Relaxed structures: BaReO3

Biaxial strain was applied to BaReO3 in the (111) plane. Positive strain is tensile. Indices refer to the conventional cell of the ordered crystal (Pm-3m). The atoms and the rest of the lattice relaxed, so that the only stress is the imposed one.

BaReO3 (Pm-3m), +0.5% biaxial strain in the (111) plane, relaxed in PBE (GPAW):
{"group": "R-3m", "cell": {"a": 5.752, "c": 6.978}, "sites": [["Ba", "3a", 0, 0, 0], ["O", "9e", 0, 0.5, 0], ["Re", "3b", 0, 0, 0.5]]}

BaReO3 (Pm-3m), +1% biaxial strain in the (111) plane, relaxed in PBE (GPAW):
{"group": "R-3m", "cell": {"a": 5.781, "c": 6.947}, "sites": [["Ba", "3a", 0, 0, 0], ["O", "9e", 0, 0.5, 0], ["Re", "3b", 0, 0, 0.5]]}

BaReO3 (Pm-3m), +1.5% biaxial strain in the (111) plane, relaxed in PBE (GPAW):
{"group": "R-3m", "cell": {"a": 5.809, "c": 6.917}, "sites": [["Ba", "3a", 0, 0, 0], ["O", "9e", 0, 0.5, 0], ["Re", "3b", 0, 0, 0.5]]}

BaReO3 (Pm-3m), +1.5% biaxial strain in the (111) plane, other dimensions held, relaxed in PBE (GPAW):
{"group": "R-3m", "cell": {"a": 5.809, "c": 7.01}, "sites": [["Ba", "3a", 0, 0, 0], ["O", "9e", 0, 0.5, 0], ["Re", "3b", 0, 0, 0.5]]}
